Relaxed surfaces of PtMg5V12O36 (P-1)

Miller indices refer to the conventional cell with roughly a = 9.3 Å, b = 10.4 Å, c = 7.6 Å, alpha = 117.4°, beta = 108.4°, gamma = 90.3°. A slab's termination, or an adsorbate's site, needn't be the most stable one. Unless it was free, the lattice is the bulk crystal's, which may come from another functional.

A (20-1) slab (15 Mg, 108 O, 3 Pt and 36 V atoms), relaxed in r2SCAN with the first 60 atoms held:
162
Lattice="10.3318 0 0 -3.0494 13.5652 0 0 0 29.2598" pbc="T T F"
O 8.724 5.558 11.814
O 3.845 12.302 11.836
O 5.338 5.707 11.874
O 8.699 2.689 12.965
O 5.314 2.837 13.025
O 0.241 9.6 13.026
O 7.143 9.659 13.003
O 1.866 3.074 13.138
O 3.731 9.557 13.055
V 1.768 5.474 13.373
V 8.726 5.675 13.458
V 5.281 5.77 13.514
V 3.856 12.448 13.478
V 0.413 12.478 13.454
V 7.323 12.519 13.469
O 1.558 7.072 13.632
O 3.473 0.542 13.837
O 6.886 0.514 13.826
O 0.1 0.573 13.81
O 0.03 4.965 13.802
O -1.52 7.302 13.839
O -1.306 11.935 13.787
O 2.124 11.924 13.834
O 7.003 5.196 13.863
O 3.578 5.254 13.856
O 5.602 11.995 13.872
O 5.349 7.434 13.953
Mg 5.23 1.613 14.63
Mg 1.834 1.665 14.604
Mg 0.209 8.322 14.601
Pt 3.706 8.395 14.63
Mg 8.626 1.56 14.655
Mg 7.202 8.469 14.658
O 2.062 9.356 15.306
O 3.575 2.712 15.434
O 6.988 2.683 15.423
O 1.809 4.796 15.388
O 5.288 4.866 15.426
O -1.4 9.489 15.421
O 3.833 11.536 15.404
O 0.409 11.595 15.397
O 0.029 2.652 15.45
O 8.718 4.856 15.473
O 7.382 11.826 15.458
O 5.853 9.718 15.628
V 2.131 11.021 15.745
V 0.088 4.271 15.791
V 3.555 4.342 15.782
V 6.999 4.312 15.806
V -1.314 11.116 15.802
V 5.644 11.316 15.887
O 8.595 0.151 16.122
O 5.147 0.388 16.235
O 3.681 7.234 16.205
O 7.17 7.191 16.233
O 1.762 0.537 16.294
O 0.268 7.132 16.257
O 3.567 4.489 17.424
O 2.073 11.084 17.386
O -1.312 11.233 17.446
O 0.172 4.187 7.346
O 1.939 10.858 7.348
O 7.063 4.086 7.417
O 3.686 4.225 7.357
O 5.437 10.597 7.477
O -1.422 11.225 7.541
V 0.179 4.305 8.909
V 3.655 4.346 8.921
V 1.93 10.961 8.913
V 7.085 4.231 8.98
V 5.345 10.989 9
V -1.431 11.101 9.105
O 5.055 12.635 9.134
O 0.142 5.984 9.308
O 3.687 6.024 9.325
O 1.934 12.649 9.323
O 5.338 3.709 9.405
O 8.82 3.676 9.375
O 1.927 3.844 9.354
O 7.087 5.921 9.361
O 0.252 10.312 9.367
O 3.589 10.332 9.392
O 7.183 10.63 9.489
O -1.129 12.723 9.749
Mg 5.414 6.778 10.217
Mg 8.796 6.755 10.242
Mg 3.585 13.362 10.181
Mg 3.573 0.11 10.316
Mg 1.9 6.687 10.253
Pt 0.51 0.118 10.743
O 2.005 1.529 10.737
O 5.226 1.179 10.886
O 9.135 1.153 10.947
O 7.074 3.149 10.929
O 0.265 7.896 10.945
O 7.156 8.008 10.853
O 5.377 10.013 10.917
O 3.583 7.922 10.952
O -1.439 10.079 11.044
O 0.182 3.443 11.061
O 3.673 3.471 11.079
O 1.952 10.104 11.105
V 8.848 2.765 11.328
V 3.648 9.537 11.35
V 7.14 9.631 11.341
V 5.338 2.809 11.363
V 1.924 3.127 11.427
V 0.261 9.524 11.377
O 1.881 5.303 11.697
O 7.049 12.181 11.79
O 0.47 12.382 11.826
O 6.941 4.409 17.434
O 0.362 4.61 17.47
O 5.531 11.488 17.563
V 8.537 0.099 17.832
V 5.123 0.416 17.897
V 1.613 0.461 17.932
V 0.271 7.16 17.919
V 3.763 7.254 17.91
V 7.15 7.267 17.883
O -1.481 6.712 18.216
O 5.459 6.687 18.155
O 3.738 13.32 18.18
O 7.23 13.348 18.199
O 3.386 0.077 18.331
O 1.326 2.072 18.313
O 2.034 6.778 18.343
O 3.828 8.869 18.308
O 7.147 8.895 18.315
O 5.235 2.047 18.374
O 0.256 8.783 18.407
O 8.455 1.696 18.523
Pt -0.381 3.107 18.517
Mg 6.888 3.115 18.944
Mg -1.385 10.036 19.018
Mg 1.998 10.013 19.043
Mg 5.512 10.104 19.007
Mg 3.826 3.428 19.079
O 8.54 4.067 19.51
O 0.229 6.161 19.771
O 5.477 4.141 19.937
O 3.823 6.458 19.868
O 7.159 6.479 19.893
O 3.724 10.767 19.935
O 0.325 10.87 19.899
O 5.484 12.946 19.906
O -1.408 13.115 19.884
O 2.073 13.082 19.855
O 7.27 10.807 19.952
O 2.356 4.156 20.126
V 8.843 5.69 20.155
V 2.066 5.801 20.259
V 5.481 5.83 20.347
V 3.756 12.445 20.339
V 0.327 12.559 20.28
V 7.233 12.486 20.35
O 8.834 5.565 21.719
O 1.975 6.193 21.783
O 0.349 12.705 21.842
O 5.473 5.933 21.911
O 3.725 12.566 21.903
O 7.239 12.604 21.914

A (1-10) slab (10 Mg, 72 O, 2 Pt and 24 V atoms), relaxed in r2SCAN:
108
Lattice="7.6854 0 0 -0.0207 11.5728 0 0 0 29.2088" pbc="T T F"
O 2.504 8.245 7.359
O 6.808 2.318 7.55
O 0.681 6.188 7.652
O 4.935 0.375 7.873
O 3.318 5.848 8.245
O 2.789 2.232 8.258
V 2.225 7.101 8.41
O 6.55 8.144 8.364
V 6.302 1.36 8.696
V 7.185 6.679 8.792
V 3.546 0.877 8.85
Mg 2.862 4.069 8.891
O 7.468 0.16 9.081
Mg 6.788 9.901 9.148
O 6.178 5.619 9.685
O 2.515 11.453 9.718
O 1.154 4.243 9.83
O 4.976 9.884 9.841
O 0.825 7.146 9.891
O 4.729 1.571 9.966
O 2.917 8.138 10.031
O 6.773 2.561 10.19
O 4.109 4.059 10.511
O 0.387 9.669 10.714
Mg 0.932 0.182 10.911
Pt 4.71 5.907 10.961
V 4.235 8.966 10.967
V 0.45 3.437 11.072
V 1.277 8.345 11.232
V 5.134 2.862 11.267
O 1.455 2.158 11.469
O 5.348 7.758 11.502
O 6.854 0.241 11.966
O 3.152 6.1 12.137
O 6.474 3.578 12.243
O 2.655 9.1 12.158
O 4.623 10.264 12.345
O 4.275 2.086 12.421
O 0.855 4.655 12.457
O 0.488 7.617 12.478
O 2.108 0.078 12.975
V 5.977 11.152 13.204
Mg 2.491 2.114 13.407
V 2.242 5.43 13.381
Mg 6.433 7.889 13.524
V 2.946 10.34 13.542
O 6.1 5.881 13.565
V 6.949 4.522 13.831
O 6.916 9.918 13.826
O 3.159 4.169 13.927
O 0.699 2.529 14.239
O 6.112 0.952 14.418
O 4.668 8.166 14.477
O 4.283 11.054 14.547
O 2.457 6.718 14.662
O 2.072 9.607 14.732
O 0.649 5.248 14.791
O 6.061 3.671 14.97
O 3.602 2.03 15.281
V 7.497 1.678 15.378
O 7.509 7.854 15.383
O 0.66 0.318 15.643
V 3.794 7.432 15.667
Mg 0.307 9.884 15.685
V 4.518 0.77 15.828
Mg 4.269 4.085 15.802
V 0.763 6.621 16.005
O 4.653 6.122 16.233
O 6.252 10.155 16.73
O 5.905 1.545 16.752
O 2.486 4.113 16.788
O 2.117 7.509 16.864
O 0.286 2.622 16.966
O 3.608 0.1 17.072
O 4.085 8.672 17.051
O 7.592 5.959 17.243
O 5.305 4.042 17.74
O 1.392 10.015 17.707
V 1.627 3.337 17.942
V 5.463 9.428 17.976
V 6.311 2.762 18.136
Pt 2.05 0.293 18.248
V 2.505 8.807 18.242
Mg 5.828 6.018 18.298
O 6.353 8.104 18.495
O 2.652 2.141 18.698
O 7.673 3.639 19.019
O 2.031 4.629 19.243
O 3.823 9.635 19.178
O 5.915 10.626 19.318
O 5.606 1.957 19.379
O 1.764 7.889 19.367
O 0.582 0.581 19.524
O 4.225 6.32 19.491
O 6.978 6.04 20.128
Mg 7.638 7.872 20.061
Mg 3.898 2.13 20.318
V 3.215 5.323 20.358
V 7.24 11.094 20.416
V 0.458 4.839 20.513
O 0.19 9.629 20.845
V 4.515 10.672 20.799
O 3.442 0.352 20.964
O 3.972 3.967 20.951
O 1.826 5.825 21.336
O 6.08 0.012 21.556
O 7.638 3.882 21.659
O 4.236 9.528 21.849

A (1-11) slab (15 Mg, 108 O, 3 Pt and 36 V atoms), relaxed in r2SCAN with the first 85 atoms held:
162
Lattice="9.5866 0 0 4.7352 13.0054 0 0 0 30.7073" pbc="T T F"
O 5.604 7.66 11.362
O 8.135 1.099 11.514
O 8.065 4.085 11.732
V 4.917 6.26 11.898
Mg 7.05 8.983 11.923
V 12.188 12.674 11.947
Mg 9.471 2.524 12.078
V 9.135 11.686 12.117
O 1.299 0.816 12.25
O 8.435 7.391 12.334
O 5.769 0.297 12.379
V 1.936 5.193 12.404
O 3.261 6.856 12.455
O 8.443 10.282 12.622
O 10.885 3.724 12.914
O 5.697 2.924 13.002
O 12.864 9.479 13.076
O 5.65 5.877 13.346
O 8.37 12.842 13.317
V 5 1.519 13.509
O 12.835 12.258 13.488
O 10.771 6.442 13.562
V 12.103 8.072 13.624
V 1.974 0.481 13.724
Mg 7.039 4.277 13.674
Pt 4.613 10.779 13.674
O 3.306 2.112 13.785
V 9.077 7.035 13.838
O 5.977 9.301 13.859
O 8.427 2.677 14.001
O 10.442 8.717 14.03
O 8.38 5.63 14.345
O 5.948 12.08 14.271
O 3.192 4.829 14.434
O 10.369 11.277 14.726
O 1.229 1.697 14.893
V 2.554 3.36 14.943
O 5.642 1.163 15.014
O 8.308 8.256 14.969
O 3.191 7.737 15.098
V 9.678 9.872 15.231
Mg 4.606 6.029 15.269
V 9.16 2.294 15.449
V 6.624 8.885 15.401
Mg 11.762 12.576 15.425
O 6.012 4.468 15.616
O 10.523 3.904 15.749
O 7.997 10.467 15.682
O 5.942 7.454 15.833
O 8.473 0.894 15.986
O 12.94 10.988 16.067
O 3.175 0.044 16.331
O 3.444 2.955 16.25
O 10.441 6.489 16.483
O 8.386 3.476 16.635
O 5.86 10.039 16.568
O 10.372 9.475 16.701
Mg 4.621 1.367 16.892
V 9.76 5.058 16.916
V 7.224 11.649 16.868
Mg 11.778 7.914 17.047
V 6.706 4.071 17.086
O 3.606 6.206 17.219
O 8.076 5.687 17.348
O 10.742 12.78 17.303
V 4.243 10.583 17.374
O 5.567 12.246 17.424
O 6.014 2.666 17.591
O 3.605 9.114 17.883
O 0.849 1.863 18.046
O 8.003 8.313 17.972
O 5.941 5.226 18.287
O 7.956 11.266 18.316
O 10.406 4.642 18.458
V 7.307 6.908 18.479
O 13.078 11.831 18.532
V 9.674 0.457 18.593
Pt 2.184 3.164 18.643
Mg 9.345 9.666 18.643
V 4.28 5.87 18.693
O 3.549 1.685 18.829
V 11.383 12.424 18.807
O 10.733 8.066 18.97
O 3.519 4.464 19.241
O 10.687 11.019 19.315
O 3.591 8.506 7.046
O 6.128 2.199 7.11
O 10.795 3.401 7.629
O 8.212 10.226 7.792
O 6.122 7.936 8.035
Pt 2.451 4.89 8.124
O 8.513 1.445 8.292
V 4.265 7.977 8.365
V 6.665 1.639 8.483
O 3.638 6.398 8.633
V 7.093 9.295 8.611
V 9.639 2.736 8.714
O 5.68 10.335 8.722
O 5.833 0.199 8.788
Mg 9.433 11.555 8.845
O 8.458 3.946 8.943
O 3.626 3.695 8.965
O 10.856 10.223 9.035
O 3.593 9.045 9.729
O 5.767 12.763 9.686
O 6.165 2.928 9.76
O 7.955 6.126 9.982
O 7.897 8.872 10.051
V 5.121 11.304 10.086
O 10.417 2.438 10.189
V 7.42 4.611 10.28
V 4.46 3.482 10.416
V 11.696 9.819 10.374
Mg 2.323 0.911 10.554
Mg 9.382 7.328 10.615
O 8.454 12.122 10.612
O 5.685 5.059 10.696
O 12.976 11.511 10.691
O 3.881 2.028 10.982
O 10.886 8.517 11.037
O 10.639 5.642 11.102
O 5.946 10.678 11.352
O 3.562 4.654 11.555
O 10.819 11.138 11.596
O 5.643 7.491 18.876
O 8.048 1.095 19.08
O 5.492 10.208 19.483
O 5.879 0.678 19.914
O 7.795 3.641 19.891
O 3.579 7.058 19.916
O 7.94 6.516 20.028
O 0.771 0.032 20.086
V 4.767 8.795 20.065
Mg 7.041 11.347 20.068
Mg 9.383 4.845 20.264
V 4.131 1.215 20.381
V 7.139 2.192 20.389
V 11.485 7.595 20.371
O 8.395 9.846 20.548
O 10.781 6.188 20.794
O 12.767 9.313 20.753
O 8.31 12.722 20.768
O 5.432 2.661 21.142
O 2.894 2.137 21.194
O 5.63 8.417 21.394
O 10.333 3.704 21.611
O 7.986 1.748 21.699
O 10.695 8.592 21.674
Mg 6.904 6.997 21.828
O 12.791 11.819 21.92
Mg 9.352 0.364 21.958
V 9.186 9.404 21.993
O 5.701 5.41 22.071
V 11.954 10.367 22.192
V 1.893 2.833 22.421
V 5.053 3.903 22.536
O 10.1 10.723 22.681
O 8.175 8.319 22.777
O 1.123 1.454 23.022
O 3.293 3.778 23.079
O 12.584 9.759 23.495
O 5.928 3.4 23.745

A (02-1) slab (15 Mg, 108 O, 3 Pt and 36 V atoms), relaxed in r2SCAN with the first 66 atoms held:
162
Lattice="9.4125 0 0 -4.8059 13.1184 0 0 0 30.327" pbc="T T F"
Mg 4.707 12.347 12.14
O -1.39 6.379 12.298
O 1.08 13.024 12.304
O 8.365 0.875 12.498
O 1.156 7.268 12.491
V 6.772 1.286 12.609
V -0.406 7.738 12.687
O 4.254 8.417 12.747
O 2.003 1.989 12.972
O 5.275 2.749 13.011
O -1.892 9.196 13.057
V 2.642 9.828 13.122
O 1.058 10.264 13.249
V 0.373 3.293 13.254
O -1.251 3.759 13.323
O 3.559 11.169 13.525
O 1.248 4.646 13.632
Pt 7.08 5.334 13.748
Mg -0.029 11.893 13.748
O 3.5 6.021 13.864
O -3.616 12.617 13.971
O 3.691 0.403 14.247
O 5.999 6.908 14.174
V 4.376 7.374 14.243
V 2.106 0.839 14.374
O 6.64 1.471 14.439
O -0.527 7.918 14.485
O 2.745 8.678 14.524
O 0.494 2.25 14.75
V 5.154 2.929 14.809
V -2.023 9.381 14.887
O 3.592 3.399 15.005
O 5.796 9.792 14.998
O 6.138 4.288 15.198
O -1.138 10.761 15.192
Mg 4.648 11.439 15.356
Mg 2.392 4.97 15.481
O 1.107 12.192 15.615
O 8.413 0 15.814
V 6.831 0.434 15.945
O -0.912 5.704 16.029
O 1.498 6.733 15.957
O 4.201 7.578 16.067
O 1.913 1.002 16.19
V -0.124 7.128 16.151
O 5.309 1.881 16.324
O -1.785 8.423 16.447
V 2.54 8.872 16.364
O 3.328 10.297 16.485
V 0.391 2.449 16.569
O 0.918 9.267 16.557
O 8.221 2.882 16.7
O 1.309 3.808 16.9
Mg 0.024 11.031 17.033
Mg 7.18 4.562 17.158
O 3.554 5.24 17.322
O -3.722 11.712 17.316
O 6.032 6.209 17.516
O -1.176 12.602 17.509
V 4.439 6.62 17.627
V -2.738 13.072 17.705
O 6.728 0.632 17.765
O -0.329 7.323 17.99
O 2.943 8.083 18.029
O 0.582 1.411 18.075
V 5.116 2.043 18.14
O 2.769 2.763 6.805
O 0.971 0.848 7.383
O 6.203 3.011 7.705
O -0.934 9.814 7.722
V 1.545 2.425 7.758
O -3.746 11.273 7.781
O 3.648 5.31 7.895
O 0.371 3.773 8.015
V 5.061 4.431 8.226
V -2.161 10.997 8.339
Pt 4.394 12.734 8.268
O 8.081 1.171 8.786
O 6.075 5.578 8.755
O 1.281 8.499 8.95
O -1.516 12.365 8.904
O 5.568 0.622 8.996
Mg 2.65 6.731 8.987
O -1.141 7.394 9.044
V 6.563 1.896 9.062
O 3.228 11.365 9.083
V -0.457 8.837 9.202
O 3.745 8.673 9.265
O 1.934 2.562 9.501
O 4.71 3.403 9.594
V 2.303 10.079 9.62
V 0.413 4.114 9.776
O -2.117 9.947 9.789
O 0.793 10.789 9.894
O 1.358 5.488 10.035
O -1.135 4.546 10.059
Mg 7.065 6.141 10.384
Mg -0.134 12.655 10.439
O 5.932 7.811 10.738
O 3.521 6.68 10.847
V 4.326 8.156 10.853
O 1.282 0.342 10.981
O 6.519 2.2 10.992
O 3.748 1.282 11.056
V 2.149 1.727 11.12
O -0.58 8.77 11.177
O 2.877 9.74 11.299
O 0.603 3.148 11.442
V 4.855 3.562 11.376
O 5.708 4.948 11.497
V -2.119 10.215 11.592
O 3.263 3.933 11.714
O -3.706 10.677 11.684
O -1.186 11.558 11.932
Mg 2.314 5.643 12.064
V -1.994 8.664 18.179
O 5.784 9.113 18.228
O 3.549 2.491 18.361
O 5.998 3.423 18.54
Mg 2.316 4.233 18.559
O -1.074 9.986 18.584
Pt 4.781 10.686 18.765
O 1.215 11.338 18.827
O -1.252 4.924 19.093
O 3.719 12.279 19.166
V 2.087 12.708 19.176
O 1.281 5.783 19.414
O 1.951 0.102 19.535
V -0.302 6.254 19.521
O 4.156 6.536 19.459
O 5.411 0.993 19.687
O -2.162 7.601 19.656
V 0.493 1.73 19.95
O 1.415 3.152 19.935
V 2.953 8.168 19.924
O 1.403 8.621 20.109
O 8.344 2.225 20.164
O 3.943 9.597 20.225
Mg 6.961 3.786 20.329
Mg 0.157 10.288 20.312
O -0.782 12.051 20.801
O 2.142 12.911 21.029
V 4.315 5.87 21.085
V -2.218 12.801 21.156
O 3.427 4.457 21.27
O 5.927 5.451 21.255
O -0.66 6.521 21.288
V -1.926 7.872 21.369
O -1.082 9.251 21.444
O 1.138 1.223 21.526
Mg 2.526 2.745 21.52
V 5.45 0.989 21.622
O 3.4 7.315 21.577
O 6.057 2.485 21.768
O -3.141 11.613 21.83
O 3.674 1.19 21.883
Mg 5.004 10.053 21.956
O 1.262 10.554 22.027
O 6.036 8.288 22.15
V 2.141 11.836 22.47
O 3.652 11.271 22.913
O 5.897 0.051 23.136
